Relaxed point defects in Hf3Cu4Si2 (P-62m)

Each is one defect in a periodic cell, named by the atoms that it adds and removes. Nearby atoms may have rearranged, and its site needn't be the most stable one. Unless it was free, the lattice is the bulk crystal's, which may come from another functional.

One interstitial H atom (Cu36HHf27Si18), relaxed in PBEsol with the lattice free:
82
Lattice="9.3629 5.3918 0.0001 0 10.7836 0 0.0001 0 11.8276" pbc="T T T"
Cu 3.905 4.059 1.947
Cu 1.596 5.388 1.919
Cu 7.842 5.388 1.948
Cu 3.905 6.717 1.947
Cu 0.779 1.324 1.961
Si 6.253 7.189 1.951
Si 3.126 8.979 1.959
Si 9.357 8.978 1.954
Cu 0.779 9.452 1.961
Cu 7.01 9.455 1.957
Cu 4.706 10.78 1.951
Cu 7.01 12.104 1.957
Si 3.126 12.581 1.959
Si 9.357 12.582 1.954
Si 6.253 14.371 1.951
Hf 1.83 3.17 3.927
H 1.518 5.388 3.914
Cu 3.254 5.388 3.928
Hf 5.782 5.388 3.927
Hf 1.83 7.606 3.927
Hf 8.08 7.618 3.928
Hf 4.953 8.538 3.927
Cu 0.006 10.78 3.927
Hf 2.591 10.78 3.927
Cu 6.213 10.78 3.927
Hf 8.776 10.78 3.927
Hf 4.953 13.022 3.927
Hf 8.08 13.942 3.928
Cu 0.779 1.324 5.894
Cu 3.904 4.059 5.909
Cu 1.596 5.388 5.936
Cu 7.842 5.388 5.908
Cu 3.904 6.717 5.909
Si 6.253 7.189 5.904
Si 3.126 8.979 5.896
Si 9.358 8.979 5.901
Cu 0.779 9.452 5.894
Cu 7.011 9.456 5.898
Cu 4.706 10.78 5.903
Cu 7.011 12.104 5.898
Si 3.126 12.581 5.896
Si 9.358 12.581 5.901
Si 6.253 14.371 5.904
Hf 1.837 3.164 7.866
Cu 3.142 5.388 7.878
Hf 5.717 5.388 7.872
Hf 1.837 7.612 7.866
Hf 8.081 7.616 7.875
Hf 4.957 8.552 7.87
Cu 0.012 10.78 7.87
Hf 2.587 10.78 7.868
Cu 6.249 10.78 7.871
Hf 8.828 10.78 7.867
Hf 4.957 13.008 7.87
Hf 8.081 13.943 7.875
Cu 0.778 1.323 9.841
Si 0.009 3.593 9.841
Cu 3.899 4.061 9.841
Cu 1.595 5.388 9.842
Cu 7.836 5.388 9.841
Cu 3.899 6.715 9.841
Si 0.009 7.183 9.841
Si 6.248 7.189 9.841
Si 3.127 8.98 9.841
Cu 0.778 9.453 9.841
Cu 7.018 9.456 9.841
Cu 4.712 10.78 9.841
Cu 7.018 12.104 9.841
Si 3.127 12.579 9.841
Si 6.248 14.371 9.841
Hf 1.837 3.164 11.817
Cu 3.142 5.388 11.805
Hf 5.717 5.388 11.81
Hf 1.837 7.612 11.817
Hf 8.081 7.616 11.807
Hf 4.957 8.552 11.813
Cu 0.012 10.78 11.812
Hf 2.587 10.78 11.815
Cu 6.249 10.78 11.812
Hf 8.827 10.78 11.815
Hf 4.957 13.008 11.813
Hf 8.081 13.944 11.807
